Relaxed point defects in ZnAsSi5Ga2Cu3P12 (I-4)

Each is one defect in a periodic cell, named by the atoms that it adds and removes. Nearby atoms may have rearranged, and its site needn't be the most stable one. Unless it was free, the lattice is the bulk crystal's, which may come from another functional.

One Cu vacancy (As5Cu14Ga10P60Si25Zn5), relaxed in r2SCAN:
119
Lattice="-10.6382 5.3191 0 -5.3191 -10.6382 0 23.936 7.9787 15.7025" pbc="T T T"
Zn -10.643 0.003 -0.001
Zn -5.315 0 -0.001
P -3.976 -9.305 1.374
P -6.662 -6.649 1.374
P -9.294 -3.995 1.394
P -3.985 -4.01 1.368
P -11.979 -1.329 1.392
P -6.662 -1.331 1.39
P -1.334 -1.306 1.368
P -9.295 1.333 1.39
P -3.978 1.332 1.392
P -6.663 3.998 1.395
Cu -7.972 -5.326 2.637
Cu -2.661 -5.316 2.636
Si -10.637 -2.658 2.619
Si -5.317 -2.672 2.61
Si -0.002 -2.645 2.61
Cu -7.979 0.001 2.639
Cu -2.657 0 2.636
Cu 2.653 0.01 2.637
Si -5.321 2.661 2.619
Si 0 2.661 2.608
P 1.275 -6.599 3.888
P -6.591 -4.04 3.889
P -1.274 -4.029 3.88
P -4.045 -1.287 3.88
P 1.272 -1.276 3.889
P -6.594 1.283 3.889
P -1.273 1.284 3.884
P 4.046 1.283 3.887
P -4.045 4.039 3.887
P 1.273 4.038 3.884
Si 0.001 -5.313 5.248
Ga -7.976 -2.658 5.233
Ga -2.659 -2.658 5.232
Ga 2.657 -2.658 5.233
Si -5.32 -0.004 5.248
Ga -2.659 2.658 5.231
Ga 2.659 2.664 5.231
Si -0.004 0.003 5.254
Si 5.319 0.001 5.252
Si 0.005 5.319 5.254
P 4.029 -6.606 6.601
P 1.29 -4.03 6.601
P -1.296 -1.286 6.604
P 4.028 -1.287 6.599
P -4.033 1.287 6.597
P 1.29 1.291 6.597
P 6.61 1.29 6.599
P -1.289 4.031 6.597
P 4.033 4.035 6.597
P 1.296 6.608 6.604
Cu -0.002 -2.658 7.856
Cu 5.312 -2.664 7.857
Si -2.672 -0.002 7.866
Si 2.658 0.003 7.858
Si 7.98 0 7.858
Cu 0 2.661 7.856
Cu 5.326 2.667 7.857
Cu 10.64 2.661 7.856
Si 2.672 5.324 7.866
Si 7.979 5.32 7.867
P 9.263 -3.947 9.111
P 1.372 -1.368 9.111
P 6.687 -1.371 9.109
P 3.952 1.373 9.109
P 9.267 1.371 9.111
P 1.375 3.95 9.111
P 6.696 3.947 9.125
P 11.991 3.956 9.131
P 3.966 6.685 9.131
P 9.261 6.694 9.125
Si 7.969 -2.663 10.46
Ga 5.319 0.001 10.482
Ga 10.641 0.006 10.475
Si 2.669 2.666 10.46
Si 8.007 2.671 10.48
Si 13.298 2.661 10.456
Ga 5.369 5.343 10.525
Ga 10.588 5.298 10.525
Ga 15.954 5.316 10.475
Si 7.95 7.97 10.48
P 12.018 -3.932 11.815
P 9.258 -1.385 11.815
P 6.697 1.39 11.814
P 12.018 1.389 11.821
P 3.957 3.933 11.823
P 14.577 3.933 11.821
P 12 6.708 11.822
P 9.26 9.251 11.814
P 9.179 3.968 11.895
P 6.778 6.673 11.894
Cu 7.976 0.001 13.062
Cu 13.306 0.002 13.061
Si 15.979 2.641 13.053
Si 5.352 2.684 13.106
Si 10.617 2.681 13.053
Cu 13.29 5.32 13.061
Cu 18.62 5.321 13.062
Si 10.605 7.957 13.106
Si 15.957 7.98 13.079
P 17.335 -1.207 14.211
P 9.261 6.529 14.211
P 9.301 1.33 14.301
P 14.632 1.324 14.311
P 11.963 3.998 14.31
P 17.295 3.992 14.301
P 14.622 6.636 14.307
P 19.952 6.643 14.303
P 11.962 9.317 14.303
P 17.293 9.324 14.307
Zn 18.648 2.603 15.64
Zn 7.948 2.719 15.64
As 15.971 -0.024 15.672
Zn 13.298 2.661 15.695
As 10.625 5.346 15.673
As 15.962 5.311 15.695
As 21.277 5.321 15.698
As 15.953 10.649 15.695
